Relaxed structures from a DFT study of cyclo[CH(SiH)CHCHCHCH] adsorbed on Co/Si-terminated CoSi(100)

They can include metastable forms and reference structures, such as a clean host or a free molecule. Learned potentials proposed many of the starting structures, and made any amorphous part.

A slab (C5Co48H6Si49), relaxed in rev-vdW-DF2 with the first 48 atoms held:
108
Lattice="12.4992 0 0 -3.1248 9.3744 0 0 0 25" pbc="T T F"
Co 0 2.219 6
Co 6.25 2.219 6
Co 3.125 5.344 6
Co 9.374 5.344 6
Co 0 8.469 6
Co 6.25 8.469 6
Si 0.983 0 6.055
Si 7.232 0 6.055
Si 4.107 3.125 6.055
Si 10.357 3.125 6.055
Si 0.983 6.25 6.055
Si 7.232 6.25 6.055
Si 4.687 0.58 6.874
Si 10.937 0.58 6.874
Co 2.468 1.562 6.929
Co 8.718 1.562 6.929
Si 1.562 3.704 6.874
Si 7.812 3.704 6.874
Co -0.657 4.687 6.929
Co 5.593 4.687 6.929
Si -1.562 6.829 6.874
Si 4.687 6.829 6.874
Co 2.468 7.812 6.929
Co 8.718 7.812 6.929
Co 4.687 2.468 8.21
Co 10.937 2.468 8.21
Co 1.562 5.593 8.21
Co 7.812 5.593 8.21
Co -1.562 8.718 8.21
Co 4.687 8.718 8.21
Si 0.58 1.562 8.264
Si 6.829 1.562 8.264
Si 3.704 4.687 8.264
Si 9.954 4.687 8.264
Si 0.58 7.812 8.264
Si 6.829 7.812 8.264
Co 5.344 0 9.139
Co 11.594 0 9.139
Si 3.125 0.983 9.084
Si 9.374 0.983 9.084
Co 2.219 3.125 9.139
Co 8.469 3.125 9.139
Si 0 4.107 9.084
Si 6.25 4.107 9.084
Co -0.906 6.25 9.139
Co 5.344 6.25 9.139
Si 3.125 7.232 9.084
Si 9.374 7.232 9.084
Co 0.004 2.209 10.419
Co 6.272 2.218 10.423
Co 3.144 5.342 10.413
Co 9.384 5.347 10.426
Co 0.011 8.484 10.414
Co 6.256 8.462 10.43
Si 0.979 0.007 10.485
Si 4.117 3.134 10.485
Si 10.352 3.128 10.499
Si 7.234 6.248 10.504
Si 0.987 6.252 10.47
Si 4.108 9.363 10.506
Si 4.72 0.591 11.285
Si 10.94 0.559 11.305
Co 8.732 1.532 11.32
Co 2.471 1.571 11.339
Si 1.573 3.657 11.295
Si 7.827 3.699 11.309
Co -0.667 4.689 11.316
Co 5.625 4.662 11.308
Si -1.551 6.821 11.318
Si 4.683 6.809 11.322
Co 2.489 7.77 11.346
Co 8.738 7.78 11.321
Co 1.613 5.499 12.543
Co 4.744 2.508 12.598
Co 10.974 2.475 12.615
Co 7.889 5.622 12.635
Co 4.716 8.721 12.63
Co -1.536 8.751 12.596
Si 0.587 7.876 12.694
Si 3.736 4.656 12.838
Si 6.845 7.79 12.849
Si 0.605 1.53 12.852
Si 6.863 1.552 12.88
Si 10.022 4.7 12.921
Si 3.232 0.946 13.429
Co 8.477 3.083 13.401
Si 0.025 4.02 13.417
Co 5.322 6.186 13.423
Co 8.458 9.311 13.418
Co 2.188 9.354 13.385
Si 9.459 0.928 13.475
Si 6.357 4.081 13.475
Co -0.779 6.227 13.525
Si 9.505 7.207 13.493
Co 2.208 3.041 13.601
Si 3.175 7.199 13.622
Si 1.244 6.115 14.698
H -0.349 6.616 15.066
C 2.572 3.761 15.583
C 1.923 2.504 15.674
H 3.651 3.895 15.666
H 2.434 1.559 15.866
C 1.623 4.824 16.098
C 0.557 2.738 16.152
H -0.2 1.96 16.251
C 0.378 4.06 16.415
H -0.55 4.524 16.747
H 2.042 5.377 16.957

A slab (C5Co48H6Si49), relaxed in rev-vdW-DF2 with the first 48 atoms held:
108
Lattice="12.4992 0 0 -3.1248 9.3744 0 0 0 25" pbc="T T F"
Co 0 2.219 6
Co 6.25 2.219 6
Co 3.125 5.344 6
Co 9.374 5.344 6
Co 0 8.469 6
Co 6.25 8.469 6
Si 0.983 0 6.055
Si 7.232 0 6.055
Si 4.107 3.125 6.055
Si 10.357 3.125 6.055
Si 0.983 6.25 6.055
Si 7.232 6.25 6.055
Si 4.687 0.58 6.874
Si 10.937 0.58 6.874
Co 2.468 1.562 6.929
Co 8.718 1.562 6.929
Si 1.562 3.704 6.874
Si 7.812 3.704 6.874
Co -0.657 4.687 6.929
Co 5.593 4.687 6.929
Si -1.562 6.829 6.874
Si 4.687 6.829 6.874
Co 2.468 7.812 6.929
Co 8.718 7.812 6.929
Co 4.687 2.468 8.21
Co 10.937 2.468 8.21
Co 1.562 5.593 8.21
Co 7.812 5.593 8.21
Co -1.562 8.718 8.21
Co 4.687 8.718 8.21
Si 0.58 1.562 8.264
Si 6.829 1.562 8.264
Si 3.704 4.687 8.264
Si 9.954 4.687 8.264
Si 0.58 7.812 8.264
Si 6.829 7.812 8.264
Co 5.344 0 9.139
Co 11.594 0 9.139
Si 3.125 0.983 9.084
Si 9.374 0.983 9.084
Co 2.219 3.125 9.139
Co 8.469 3.125 9.139
Si 0 4.107 9.084
Si 6.25 4.107 9.084
Co -0.906 6.25 9.139
Co 5.344 6.25 9.139
Si 3.125 7.232 9.084
Si 9.374 7.232 9.084
Co 0.009 2.207 10.42
Co 6.26 2.223 10.427
Co 3.132 5.339 10.425
Co 9.388 5.363 10.406
Co 0.027 8.466 10.422
Co 6.257 8.468 10.415
Si 0.99 0.01 10.488
Si 7.229 0.013 10.503
Si 4.108 3.125 10.504
Si 10.356 3.109 10.483
Si 0.987 6.239 10.503
Si 7.231 6.265 10.476
Si 10.932 0.524 11.32
Si 4.701 0.576 11.31
Co 2.495 1.536 11.307
Co 8.702 1.568 11.341
Si 1.56 3.68 11.312
Si 7.814 3.709 11.305
Co -0.634 4.627 11.342
Co 5.606 4.666 11.31
Si -1.514 6.834 11.281
Si 4.687 6.818 11.297
Co 2.49 7.787 11.318
Co 8.726 7.827 11.349
Co 10.944 2.336 12.576
Co 4.759 2.504 12.632
Co 1.597 5.592 12.622
Co 7.843 5.654 12.576
Co -1.488 8.748 12.59
Co 4.742 8.736 12.613
Si 9.961 4.761 12.66
Si 6.857 7.816 12.816
Si 0.594 1.518 12.86
Si 6.889 1.599 12.922
Si 3.728 4.673 12.867
Si 0.624 7.796 12.877
Co 2.199 3.058 13.405
Co -0.907 6.199 13.377
Co 5.332 6.208 13.404
Si 9.529 7.146 13.422
Co 2.229 9.337 13.403
Si 3.232 0.955 13.469
Co 8.554 3.195 13.491
Si 6.369 4.117 13.477
Si 3.217 7.19 13.468
Si 9.302 0.958 13.601
Si 0.069 4.047 13.594
Co 8.578 9.203 13.698
Si 10.582 3.138 14.689
H 8.955 3.512 15.056
C 7.36 8.67 15.396
C 9.732 0.597 15.483
H 6.857 7.704 15.472
C 12.105 0.877 15.558
H 0.586 1.334 15.711
C 8.745 8.855 15.68
C 10.826 1.629 15.852
H 9.46 8.098 16
H 8.847 0.604 16.138
H 10.778 1.915 16.919

A slab (C5Co48H6Si49), relaxed in rev-vdW-DF2 with the first 48 atoms held:
108
Lattice="12.4992 0 0 -3.1248 9.3744 0 0 0 25" pbc="T T F"
Co 0 2.219 6
Co 6.25 2.219 6
Co 3.125 5.344 6
Co 9.374 5.344 6
Co 0 8.469 6
Co 6.25 8.469 6
Si 0.983 0 6.055
Si 7.232 0 6.055
Si 4.107 3.125 6.055
Si 10.357 3.125 6.055
Si 0.983 6.25 6.055
Si 7.232 6.25 6.055
Si 4.687 0.58 6.874
Si 10.937 0.58 6.874
Co 2.468 1.562 6.929
Co 8.718 1.562 6.929
Si 1.562 3.704 6.874
Si 7.812 3.704 6.874
Co -0.657 4.687 6.929
Co 5.593 4.687 6.929
Si -1.562 6.829 6.874
Si 4.687 6.829 6.874
Co 2.468 7.812 6.929
Co 8.718 7.812 6.929
Co 4.687 2.468 8.21
Co 10.937 2.468 8.21
Co 1.562 5.593 8.21
Co 7.812 5.593 8.21
Co -1.562 8.718 8.21
Co 4.687 8.718 8.21
Si 0.58 1.562 8.264
Si 6.829 1.562 8.264
Si 3.704 4.687 8.264
Si 9.954 4.687 8.264
Si 0.58 7.812 8.264
Si 6.829 7.812 8.264
Co 5.344 0 9.139
Co 11.594 0 9.139
Si 3.125 0.983 9.084
Si 9.374 0.983 9.084
Co 2.219 3.125 9.139
Co 8.469 3.125 9.139
Si 0 4.107 9.084
Si 6.25 4.107 9.084
Co -0.906 6.25 9.139
Co 5.344 6.25 9.139
Si 3.125 7.232 9.084
Si 9.374 7.232 9.084
Co 0.003 2.208 10.425
Co 6.278 2.223 10.43
Co 3.127 5.342 10.418
Co 9.383 5.336 10.433
Co 0.017 8.46 10.416
Co 6.27 8.491 10.418
Si 7.242 0.021 10.502
Si 4.114 3.128 10.477
Si 10.345 3.116 10.524
Si 0.975 6.248 10.498
Si 7.237 6.26 10.479
Si -2.134 9.36 10.48
Si 4.702 0.567 11.294
Si 10.958 0.569 11.306
Co 2.518 1.533 11.283
Si 1.561 3.7 11.292
Si 7.83 3.699 11.35
Co -0.658 4.639 11.332
Co 5.591 4.683 11.274
Si -1.563 6.802 11.31
Si 4.686 6.828 11.287
Co 2.484 7.789 11.302
Co 8.729 7.796 11.316
Co 8.743 1.569 11.431
Co 4.744 2.505 12.594
Co 1.596 5.61 12.611
Co 7.839 5.636 12.59
Co -1.5 8.716 12.589
Co 4.731 8.711 12.591
Si 0.677 1.521 12.719
Co 10.979 2.423 12.694
Si 6.856 1.572 12.821
Si 3.724 4.689 12.839
Si 9.948 4.667 12.892
Si 0.619 7.793 12.855
Si 6.894 7.796 12.891
Co 2.226 3.067 13.37
Si 6.268 4.139 13.403
Co -0.922 6.189 13.406
Co 5.32 6.224 13.4
Co 2.215 9.332 13.391
Co 8.554 9.347 13.428
Si 3.235 0.949 13.465
Si 0.086 4.052 13.489
Si 3.204 7.204 13.464
Si 9.471 7.208 13.508
Si 9.443 0.753 13.592
Co 8.376 3.165 13.686
Si 11.64 1.681 14.894
C 8.958 1.137 15.439
C 7.725 1.997 15.36
H 6.717 1.585 15.453
C 9.45 3.463 15.599
H 0.365 2.068 15.685
C 8.039 3.356 15.674
H 9.991 4.397 15.766
C 10.07 2.112 15.893
H 8.873 0.219 16.042
H 7.342 4.139 15.972
H 10.268 2.025 16.981

A slab (C5Co48H6Si49), relaxed in rev-vdW-DF2 with the first 48 atoms held:
108
Lattice="12.4992 0 0 -3.1248 9.3744 0 0 0 25" pbc="T T F"
Co 0 2.219 6
Co 6.25 2.219 6
Co 3.125 5.344 6
Co 9.374 5.344 6
Co 0 8.469 6
Co 6.25 8.469 6
Si 0.983 0 6.055
Si 7.232 0 6.055
Si 4.107 3.125 6.055
Si 10.357 3.125 6.055
Si 0.983 6.25 6.055
Si 7.232 6.25 6.055
Si 4.687 0.58 6.874
Si 10.937 0.58 6.874
Co 2.468 1.562 6.929
Co 8.718 1.562 6.929
Si 1.562 3.704 6.874
Si 7.812 3.704 6.874
Co -0.657 4.687 6.929
Co 5.593 4.687 6.929
Si -1.562 6.829 6.874
Si 4.687 6.829 6.874
Co 2.468 7.812 6.929
Co 8.718 7.812 6.929
Co 4.687 2.468 8.21
Co 10.937 2.468 8.21
Co 1.562 5.593 8.21
Co 7.812 5.593 8.21
Co -1.562 8.718 8.21
Co 4.687 8.718 8.21
Si 0.58 1.562 8.264
Si 6.829 1.562 8.264
Si 3.704 4.687 8.264
Si 9.954 4.687 8.264
Si 0.58 7.812 8.264
Si 6.829 7.812 8.264
Co 5.344 0 9.139
Co 11.594 0 9.139
Si 3.125 0.983 9.084
Si 9.374 0.983 9.084
Co 2.219 3.125 9.139
Co 8.469 3.125 9.139
Si 0 4.107 9.084
Si 6.25 4.107 9.084
Co -0.906 6.25 9.139
Co 5.344 6.25 9.139
Si 3.125 7.232 9.084
Si 9.374 7.232 9.084
Co 0.008 2.214 10.425
Co 6.263 2.238 10.406
Co 3.132 5.343 10.415
Co 9.401 5.342 10.422
Co 0.01 8.472 10.427
Co 6.258 8.456 10.42
Si 0.983 0 10.504
Si 4.106 3.14 10.476
Si 10.362 3.115 10.503
Si 0.98 6.263 10.504
Si 7.24 6.26 10.488
Si 4.106 9.358 10.483
Si 4.689 0.584 11.305
Si 10.934 0.555 11.312
Co 2.481 1.541 11.31
Co 8.741 1.502 11.342
Si 1.562 3.693 11.297
Si 7.861 3.709 11.28
Co -0.635 4.662 11.317
Co 5.602 4.702 11.349
Si -1.549 6.826 11.31
Si 4.682 6.774 11.321
Co 2.452 7.818 11.342
Co 8.745 7.786 11.307
Co 4.718 2.529 12.576
Co 10.971 2.467 12.622
Co 1.617 5.611 12.613
Co 7.886 5.623 12.59
Co 4.694 8.586 12.576
Co -1.491 8.753 12.632
Si 6.836 1.636 12.66
Si 3.733 4.691 12.816
Si 0.603 1.548 12.866
Si 9.998 4.671 12.877
Si 0.639 7.848 12.922
Si 6.844 7.767 12.86
Co 2.207 3.083 13.404
Co 8.468 3.074 13.377
Si 6.404 4.021 13.422
Co -0.895 6.212 13.403
Co 8.449 9.308 13.406
Co 5.429 0.07 13.491
Si 3.244 0.992 13.476
Si 0.093 4.065 13.468
Si 9.482 7.205 13.469
Si 9.443 0.922 13.594
Si 3.052 7.208 13.601
Co 5.453 6.077 13.698
Si 7.457 0.012 14.689
H 5.83 0.389 15.056
C 4.235 5.544 15.396
H 3.732 4.578 15.472
C 3.481 6.846 15.483
C 5.855 7.125 15.559
C 5.619 5.73 15.681
H 6.835 7.582 15.713
C 4.575 7.878 15.852
H 6.334 4.972 16.002
H 2.596 6.852 16.137
H 4.527 8.164 16.92

A slab (C5Co48H6Si49), relaxed in rev-vdW-DF2 with the first 48 atoms held:
108
Lattice="12.4992 0 0 -3.1248 9.3744 0 0 0 25" pbc="T T F"
Co 0 2.219 6
Co 6.25 2.219 6
Co 3.125 5.344 6
Co 9.374 5.344 6
Co 0 8.469 6
Co 6.25 8.469 6
Si 0.983 0 6.055
Si 7.232 0 6.055
Si 4.107 3.125 6.055
Si 10.357 3.125 6.055
Si 0.983 6.25 6.055
Si 7.232 6.25 6.055
Si 4.687 0.58 6.874
Si 10.937 0.58 6.874
Co 2.468 1.562 6.929
Co 8.718 1.562 6.929
Si 1.562 3.704 6.874
Si 7.812 3.704 6.874
Co -0.657 4.687 6.929
Co 5.593 4.687 6.929
Si -1.562 6.829 6.874
Si 4.687 6.829 6.874
Co 2.468 7.812 6.929
Co 8.718 7.812 6.929
Co 4.687 2.468 8.21
Co 10.937 2.468 8.21
Co 1.562 5.593 8.21
Co 7.812 5.593 8.21
Co -1.562 8.718 8.21
Co 4.687 8.718 8.21
Si 0.58 1.562 8.264
Si 6.829 1.562 8.264
Si 3.704 4.687 8.264
Si 9.954 4.687 8.264
Si 0.58 7.812 8.264
Si 6.829 7.812 8.264
Co 5.344 0 9.139
Co 11.594 0 9.139
Si 3.125 0.983 9.084
Si 9.374 0.983 9.084
Co 2.219 3.125 9.139
Co 8.469 3.125 9.139
Si 0 4.107 9.084
Si 6.25 4.107 9.084
Co -0.906 6.25 9.139
Co 5.344 6.25 9.139
Si 3.125 7.232 9.084
Si 9.374 7.232 9.084
Co 0.013 2.227 10.42
Co 6.259 2.208 10.422
Co 3.128 5.339 10.433
Co 9.39 5.338 10.428
Co 0.01 8.466 10.436
Co 6.257 8.469 10.422
Si 0.987 0.003 10.496
Si 7.227 0 10.497
Si 4.111 3.113 10.485
Si 10.362 3.124 10.491
Si 0.982 6.258 10.499
Si 7.235 6.252 10.483
Si 4.679 0.56 11.317
Si 10.943 0.57 11.3
Co 8.735 1.536 11.313
Co 2.468 1.558 11.334
Si 1.578 3.71 11.292
Si 7.818 3.688 11.3
Co -0.631 4.685 11.339
Co 5.637 4.658 11.287
Si -1.542 6.811 11.326
Si 4.69 6.828 11.297
Co 2.478 7.78 11.33
Co 8.729 7.791 11.287
Co 4.725 2.475 12.605
Co 10.98 2.477 12.612
Co 7.862 5.625 12.607
Co -1.523 8.711 12.618
Co 4.726 8.741 12.613
Si 3.793 4.648 12.734
Co 1.621 5.61 12.687
Si 6.85 1.544 12.843
Si 9.955 4.658 12.783
Si 6.852 7.811 12.847
Si 0.638 1.528 12.896
Si 0.588 7.776 12.877
Co 8.455 3.072 13.407
Si 0.053 3.997 13.439
Co 5.346 6.196 13.378
Si 9.428 7.207 13.42
Co 2.188 9.325 13.42
Co 8.468 9.323 13.404
Si 9.468 0.941 13.476
Si 3.195 0.975 13.519
Co 2.216 3.134 13.454
Si 6.345 4.073 13.472
Si 3.219 7.197 13.5
Co -0.946 6.104 13.606
Si 2.192 4.855 14.898
C -0.61 5.085 15.501
C -1.344 6.333 15.595
H -1.135 4.146 15.713
H 3.452 5.166 15.669
H 10.089 6.355 15.835
C 0.765 5.318 16.107
C -0.428 7.339 16.131
H -0.687 8.392 16.245
C 0.766 6.773 16.439
H 1.64 7.301 16.823
H 0.926 4.676 16.995
